Relaxed structures: SrTlO6I

In SrTlO6I, every I atom was replaced by Cl or Br. Each began in the structure of SrTlO6I, and the atoms and the lattice relaxed within its symmetry.

SrTlO6I (P312), relaxed in LDA (GPAW):
{"group": "P312", "cell": {"a": 5.511, "c": 5.106}, "sites": [["I", "1a", 0, 0, 0], ["O", "6l", 0.013, 0.292, 0.7831], ["Sr", "1f", "2/3", "1/3", 0.5], ["Tl", "1c", "1/3", "2/3", 0]]}

SrTlO6I (P312), relaxed in optB88-vdW (SIESTA):
{"group": "P312", "cell": {"a": 5.687, "c": 5.194}, "sites": [["I", "1a", 0, 0, 0], ["O", "6l", 0.015, 0.2927, 0.7781], ["Sr", "1f", "2/3", "1/3", 0.5], ["Tl", "1c", "1/3", "2/3", 0]]}

SrTlO6Cl (P312), relaxed in PBEsol (VASP) (doubtful: two programs disagree under PBEsol):
{"group": "P312", "cell": {"a": 5.303, "c": 5.051}, "sites": [["Cl", "1a", 0, 0, 0], ["O", "6l", 0.0018, 0.2581, 0.8012], ["Sr", "1f", "2/3", "1/3", 0.5], ["Tl", "1c", "1/3", "2/3", 0]]}

SrTlO6Cl (P312), relaxed in r2SCAN (VASP) (doubtful: two programs disagree under PBEsol):
{"group": "P312", "cell": {"a": 5.31, "c": 5.084}, "sites": [["Cl", "1a", 0, 0, 0], ["O", "6l", 0.0016, 0.2579, 0.8033], ["Sr", "1f", "2/3", "1/3", 0.5], ["Tl", "1c", "1/3", "2/3", 0]]}

SrTlO6Br (P312), relaxed in PBEsol (VASP) (doubtful: two programs disagree under PBEsol):
{"group": "P312", "cell": {"a": 5.419, "c": 5.145}, "sites": [["Br", "1a", 0, 0, 0], ["O", "6l", 0.007, 0.2738, 0.7932], ["Sr", "1f", "2/3", "1/3", 0.5], ["Tl", "1c", "1/3", "2/3", 0]]}

SrTlO6Br (P312), relaxed in r2SCAN (VASP) (doubtful: two programs disagree under PBEsol):
{"group": "P312", "cell": {"a": 5.425, "c": 5.172}, "sites": [["Br", "1a", 0, 0, 0], ["O", "6l", 0.0067, 0.2729, 0.7956], ["Sr", "1f", "2/3", "1/3", 0.5], ["Tl", "1c", "1/3", "2/3", 0]]}

SrTlO6Br (P312), relaxed in LDA (GPAW):
{"group": "P312", "cell": {"a": 5.372, "c": 5.057}, "sites": [["Br", "1a", 0, 0, 0], ["O", "6l", 0.0079, 0.2767, 0.7902], ["Sr", "1f", "2/3", "1/3", 0.5], ["Tl", "1c", "1/3", "2/3", 0]]}

SrTlO6Br (P312), relaxed in optB88-vdW (SIESTA):
{"group": "P312", "cell": {"a": 5.549, "c": 5.149}, "sites": [["Br", "1a", 0, 0, 0], ["O", "6l", 0.0102, 0.2779, 0.7849], ["Sr", "1f", "2/3", "1/3", 0.5], ["Tl", "1c", "1/3", "2/3", 0]]}

SrTlO6Br (P312), held on the lattice of SrTlO6I, relaxed in HSE06 (VASP) (doubtful: two programs disagree under PBEsol):
{"group": "P312", "cell": {"a": 5.507, "c": 5.238}, "sites": [["Br", "1a", 0, 0, 0], ["O", "6l", 0.0097, 0.2709, 0.8018], ["Sr", "1f", "2/3", "1/3", 0.5], ["Tl", "1c", "1/3", "2/3", 0]]}

SrTlO6Br (P312), held on the lattice of SrTlO6I, relaxed in PBEsol (VASP) (doubtful: two programs disagree under PBEsol):
{"group": "P312", "cell": {"a": 5.529, "c": 5.196}, "sites": [["Br", "1a", 0, 0, 0], ["O", "6l", 0.0093, 0.273, 0.7956], ["Sr", "1f", "2/3", "1/3", 0.5], ["Tl", "1c", "1/3", "2/3", 0]]}

SrTlO6Br (P312), held on the lattice of SrTlO6I, relaxed in r2SCAN (VASP) (doubtful: two programs disagree under PBEsol):
{"group": "P312", "cell": {"a": 5.532, "c": 5.209}, "sites": [["Br", "1a", 0, 0, 0], ["O", "6l", 0.0089, 0.272, 0.7975], ["Sr", "1f", "2/3", "1/3", 0.5], ["Tl", "1c", "1/3", "2/3", 0]]}
